Relaxed point defects in PdSiSe3 (C2/m)

Each is one defect in a periodic cell, named by the atoms that it adds and removes. Nearby atoms may have rearranged, and its site needn't be the most stable one. Unless it was free, the lattice is the bulk crystal's, which may come from another functional.

One interstitial Na atom (NaPd10Se30Si10, charge +1), relaxed in r2SCAN+rVV10:
51
Lattice="-2.8211 0 9.055 7.3011 -8.9466 0.2147 7.3011 8.9466 0.2147" pbc="T T T"
Se 5.259 -5.384 0.499
Se 5.257 -1.773 0.511
Se 5.33 1.795 0.503
Se 5.404 5.366 0.508
Se 12.637 -0.004 0.718
Na 9.979 -3.593 1.825
Si 5.343 -3.579 1.918
Si 5.667 3.557 1.938
Si 5.66 7.184 1.938
Si 5.512 -7.156 1.953
Si 5.51 0.011 1.956
Se 7.616 -7.143 2.847
Se 7.614 -0.016 2.847
Se 7.748 3.563 2.829
Se 7.741 7.171 2.832
Se 7.393 -3.578 2.926
Se 3.566 -3.584 3.341
Se 3.701 0.024 3.353
Se 3.897 3.569 3.4
Se 11.184 -1.788 3.608
Se 11.001 1.759 3.561
Pd 0.312 0.002 4.302
Pd 7.517 -5.381 4.549
Pd 7.612 1.789 4.515
Pd 7.628 5.366 4.505
Pd 7.516 -1.774 4.551
Pd 4.154 -5.37 4.932
Pd 4.143 -1.796 4.934
Pd 4.24 1.768 4.996
Pd 4.312 5.367 5.011
Pd 11.534 0.014 5.202
Se 0.78 -1.791 5.905
Se 0.807 1.791 5.913
Se 8.031 -3.577 6.142
Se 8.099 0.005 6.128
Se 8.087 3.58 6.121
Se 4.163 -7.145 6.623
Se 4.073 -3.583 6.593
Se 4.154 -0.021 6.628
Se 4.184 3.569 6.675
Se 4.179 7.167 6.674
Si 6.275 -7.208 7.482
Si 6.175 -3.586 7.452
Si 6.267 0.039 7.486
Si 6.29 3.571 7.542
Si 6.285 7.152 7.541
Se -0.804 0.009 8.752
Se 6.33 -5.383 8.893
Se 6.331 -1.784 8.893
Se 6.486 1.774 8.972
Se 6.512 5.365 8.973

One interstitial Na atom (NaPd10Se30Si10, charge -1), loosely relaxed in r2SCAN+rVV10:
51
Lattice="-2.8211 0 9.055 7.3011 -8.9466 0.2147 7.3011 8.9466 0.2147" pbc="T T T"
Se 5.354 -5.35 0.414
Se 5.353 -1.8 0.417
Se 5.481 1.756 0.379
Se 5.083 5.374 0.504
Se 12.77 0.04 0.602
Si 5.534 -7.144 1.853
Si 5.521 -3.573 1.861
Si 5.538 0 1.854
Si 5.408 3.515 1.878
Si 5.411 7.233 1.89
Se 7.637 -7.174 2.74
Se 7.615 -3.586 2.738
Se 7.64 0.008 2.736
Se 7.546 3.586 2.744
Se 7.554 7.149 2.743
Se 3.728 -0.039 3.25
Se 3.615 3.423 3.2
Se 3.715 -3.572 3.268
Se 10.922 -1.645 3.425
Se 11.023 1.831 3.458
Pd 0.276 -0.007 4.211
Pd 7.594 -5.387 4.412
Pd 7.597 -1.786 4.407
Pd 7.578 1.791 4.423
Pd 7.642 5.368 4.418
Na 4.8 5.358 4.835
Pd 4.271 -5.352 4.87
Pd 4.279 -1.803 4.878
Pd 4.243 1.731 4.869
Pd 11.532 0.062 5.079
Se 0.788 -1.794 5.829
Se 0.844 1.783 5.801
Se 8.043 -3.583 6.002
Se 8.153 -0.01 6.007
Se 8.081 3.582 6.04
Se 4.265 -7.124 6.562
Se 4.18 -3.582 6.566
Se 4.28 -0.024 6.569
Se 4.198 3.35 6.721
Se 4.211 7.379 6.704
Pd 2.775 5.371 7.108
Si 6.365 -7.166 7.457
Si 6.269 -3.583 7.472
Si 6.378 -0.007 7.455
Si 6.295 3.525 7.508
Si 6.297 7.196 7.508
Se -0.623 0.043 8.716
Se 6.545 -5.369 8.891
Se 6.533 -1.793 8.896
Se 6.713 1.745 8.92
Se 6.448 5.365 8.921

One interstitial Na atom (NaPd10Se30Si10, atomic moments summing to 0.8 μB), loosely relaxed in r2SCAN+rVV10:
51
Lattice="-2.8211 0 9.055 7.3011 -8.9466 0.2147 7.3011 8.9466 0.2147" pbc="T T T"
Se 5.324 -5.355 0.433
Se 5.323 -1.794 0.432
Se 5.469 1.754 0.384
Se 5.07 5.374 0.52
Se 12.745 0.04 0.605
Si 5.519 -7.148 1.862
Si 5.511 -3.571 1.87
Si 5.533 0.002 1.863
Si 5.399 3.51 1.877
Si 5.407 7.238 1.89
Se 7.632 -7.173 2.729
Se 7.618 -3.581 2.719
Se 7.642 0.014 2.73
Se 7.537 3.588 2.737
Se 7.551 7.151 2.732
Se 3.586 3.438 3.187
Se 3.718 -3.577 3.293
Se 3.735 -0.003 3.283
Se 10.903 -1.672 3.419
Se 11.023 1.787 3.495
Pd 0.276 -0.005 4.2
Pd 7.593 -5.384 4.39
Pd 7.59 -1.776 4.386
Pd 7.57 1.793 4.416
Pd 7.662 5.371 4.409
Na 4.87 5.347 4.78
Pd 4.264 -5.373 4.879
Pd 4.269 -1.789 4.886
Pd 4.244 1.793 4.876
Pd 11.532 -0.008 5.094
Se 0.811 -1.788 5.816
Se 0.84 1.788 5.783
Se 8.003 -3.575 5.985
Se 8.144 -0.006 5.999
Se 8.104 3.581 6.029
Se 4.259 -7.155 6.563
Se 4.17 -3.585 6.564
Se 4.269 0.002 6.565
Se 4.233 7.349 6.744
Se 4.222 3.376 6.75
Pd 2.83 5.365 7.037
Si 6.365 -7.172 7.446
Si 6.369 0 7.449
Si 6.248 -3.586 7.481
Si 6.355 3.551 7.528
Si 6.36 7.175 7.528
Se -0.629 0.038 8.712
Se 6.541 -5.379 8.886
Se 6.516 -1.786 8.89
Se 6.684 1.754 8.922
Se 6.492 5.367 8.956
